Relaxed point defects in TiWTc2 (Fm-3m)

Each is one defect in a periodic cell, named by the atoms that it adds and removes. Nearby atoms may have rearranged, and its site needn't be the most stable one. Unless it was free, the lattice is the bulk crystal's, which may come from another functional.

One Ti vacancy (Tc32Ti15W16), relaxed in r2SCAN:
63
Lattice="-6.2011 6.2011 -6.2011 6.2011 6.2011 -6.2011 6.2011 -6.2011 -6.2011" pbc="T T T"
Tc 4.65 4.65 -13.949
Ti 3.091 3.091 -12.402
W 6.201 3.101 -12.402
W 3.101 6.201 -12.402
Tc 1.544 1.544 -10.859
Tc 4.654 1.551 -10.851
Tc 7.748 1.551 -10.851
Tc 1.551 4.654 -10.851
Tc 4.65 4.65 -10.855
Tc 1.551 7.748 -10.851
W 0 0 -9.355
Ti 3.091 0 -9.311
W 6.201 0 -9.302
Ti 9.311 0 -9.311
Ti 0 3.091 -9.311
W 3.101 3.101 -9.302
Ti 6.201 3.11 -9.292
W 0 6.201 -9.302
Ti 3.11 6.201 -9.292
Ti 0 9.311 -9.311
Tc 4.65 -1.547 -7.752
Tc 7.752 -1.547 -7.752
Tc 4.65 1.547 -7.752
Tc 7.752 1.547 -7.752
Tc -1.547 4.65 -7.752
Tc 1.547 4.65 -7.752
Tc -1.547 7.752 -7.752
Tc 1.547 7.752 -7.752
Tc 1.551 -1.551 -7.748
Tc -1.551 1.551 -7.748
Tc 1.551 1.551 -7.748
Tc 4.657 4.657 -7.745
W 6.201 -3.154 -6.201
Ti 3.11 -3.11 -6.201
Ti 0 0 -6.201
W 3.101 0 -6.201
Ti 6.201 0 -6.201
Ti -3.11 3.11 -6.201
W 0 3.101 -6.201
Ti 3.11 3.11 -6.201
W 6.201 3.154 -6.201
W -3.154 6.201 -6.201
Ti 0 6.201 -6.201
W 3.154 6.201 -6.201
Tc 4.657 -4.657 -4.657
Tc 1.551 -1.551 -4.654
Tc 4.65 -1.547 -4.65
Tc 4.65 1.547 -4.65
Tc -1.551 1.551 -4.654
Tc 1.551 1.551 -4.654
Tc -4.657 4.657 -4.657
Tc -1.547 4.65 -4.65
Tc 1.547 4.65 -4.65
Tc 4.657 4.657 -4.657
W 3.101 -3.101 -3.101
Ti 3.091 0 -3.091
W -3.101 3.101 -3.101
Ti 0 3.091 -3.091
W 3.101 3.101 -3.101
W 0 0 -3.047
Tc 1.544 -1.544 -1.544
Tc -1.544 1.544 -1.544
Tc 1.544 1.544 -1.544

One W vacancy (Tc32Ti16W15), relaxed in r2SCAN:
63
Lattice="-6.2011 6.2011 -6.2011 6.2011 6.2011 -6.2011 6.2011 -6.2011 -6.2011" pbc="T T T"
Tc 4.651 4.651 -17.048
W 6.2 6.2 -15.508
Tc 4.649 1.548 -13.949
Tc 1.549 4.649 -13.949
Tc 4.651 4.65 -13.944
W 3.104 -0.005 -12.385
Ti 6.199 0.008 -12.4
W -0.004 3.104 -12.385
Ti 3.1 3.1 -12.401
W 6.191 3.11 -12.392
Ti 9.301 3.087 -12.399
Ti 0.009 6.199 -12.4
W 3.11 6.191 -12.392
Ti 3.087 9.301 -12.399
Tc 4.65 1.544 -10.851
Tc 1.544 4.65 -10.851
Tc 7.743 4.65 -10.851
Tc 4.651 7.743 -10.851
Tc 1.553 -1.549 -10.848
Tc 7.748 1.548 -10.85
Tc -1.549 1.553 -10.848
Tc 1.552 1.551 -10.838
Tc 4.64 4.639 -10.84
Tc 1.549 7.748 -10.85
W 3.104 -3.093 -9.305
Ti 6.199 -3.101 -9.288
W 6.184 -0.005 -9.305
Ti 9.288 -0.003 -9.301
W -3.093 3.104 -9.305
Tc 3.099 3.099 -9.3
Ti 6.2 3.1 -9.301
Ti -3.101 6.198 -9.288
W -0.004 6.184 -9.305
Ti 3.1 6.2 -9.301
W 6.191 6.191 -9.311
Ti -0.003 9.288 -9.301
Ti 3.034 0.083 -9.235
Ti 0.083 3.034 -9.235
Tc 1.55 -1.539 -7.75
Tc 4.647 -1.549 -7.754
Tc -1.539 1.549 -7.75
Tc 4.637 1.551 -7.752
Tc -1.549 4.647 -7.754
Tc 1.552 4.637 -7.752
Tc 7.749 1.549 -7.75
Tc 4.65 4.65 -7.745
Tc 7.748 4.649 -7.75
Tc -4.652 7.75 -7.749
Tc 1.549 7.749 -7.75
Tc 4.649 7.748 -7.75
Ti 0.072 0.072 -6.273
Ti 3.034 3.034 -6.284
W 3.106 -0.001 -6.2
W -0.001 3.106 -6.2
W 6.184 3.104 -6.196
W 3.104 6.184 -6.196
Ti 6.199 6.199 -6.21
Tc 4.646 -1.55 -4.651
Tc 1.55 1.549 -4.662
Tc 4.647 1.553 -4.652
Tc -1.55 4.646 -4.651
Tc 1.553 4.647 -4.652
W 3.104 3.104 -3.108

One Tc vacancy (Tc31Ti16W16), relaxed in r2SCAN:
63
Lattice="-6.2011 6.2011 -6.2011 6.2011 6.2011 -6.2011 6.2011 -6.2011 -6.2011" pbc="T T T"
W 3.106 3.106 -15.493
Tc 4.649 1.554 -13.951
Tc 1.554 4.649 -13.951
Tc 4.654 4.654 -13.956
Tc 1.55 1.55 -13.94
W 3.098 0.002 -12.4
W 0.002 3.098 -12.4
W 6.191 3.106 -12.408
Ti 9.291 3.102 -12.403
W 3.106 6.191 -12.408
Ti 6.2 6.2 -12.392
Ti 3.102 9.291 -12.403
Ti 0.062 0.062 -12.34
Ti 3.038 3.038 -12.34
Tc 1.55 -1.538 -10.852
Tc -1.538 1.55 -10.852
Tc 4.638 1.55 -10.852
Tc 7.751 1.55 -10.852
Tc 1.55 4.638 -10.852
Tc 4.649 4.649 -10.856
Tc 1.55 7.751 -10.852
Tc 4.649 -1.549 -10.848
Tc -1.549 4.649 -10.848
Ti 3.038 0.062 -9.364
Ti 0.062 3.038 -9.364
W 3.106 -3.09 -9.296
W 0.002 0.002 -9.304
W 6.191 -0.005 -9.296
Ti 9.291 -0.001 -9.3
W -3.09 3.106 -9.296
W 3.098 3.098 -9.304
Ti 6.211 3.102 -9.3
W -0.005 6.191 -9.296
Ti 3.102 6.211 -9.3
W 6.196 6.196 -9.291
Ti -0.001 9.291 -9.3
Tc 1.554 -1.549 -7.753
Tc 4.649 1.547 -7.753
Tc -1.549 1.554 -7.753
Tc 1.55 1.55 -7.764
Tc 7.751 1.55 -7.751
Tc 1.547 4.649 -7.753
Tc 4.647 4.647 -7.755
Tc 1.55 7.751 -7.751
Tc 4.654 -1.554 -7.748
Tc -1.554 4.654 -7.748
Tc 7.748 4.652 -7.75
Tc 4.652 7.748 -7.75
W 3.106 -0.005 -6.211
Ti 6.2 0.01 -6.202
W -0.005 3.106 -6.211
Ti 3.102 3.102 -6.191
W 6.196 3.111 -6.207
Ti 0.01 6.2 -6.202
W 3.111 6.196 -6.207
Tc 1.55 -1.55 -4.651
Tc -1.55 1.55 -4.651
Tc 1.55 1.55 -4.651
Tc 4.651 1.55 -4.651
Tc 1.55 4.651 -4.651
Tc 4.652 4.652 -4.654
Ti 3.102 -0.001 -3.111
Ti -0.001 3.102 -3.111
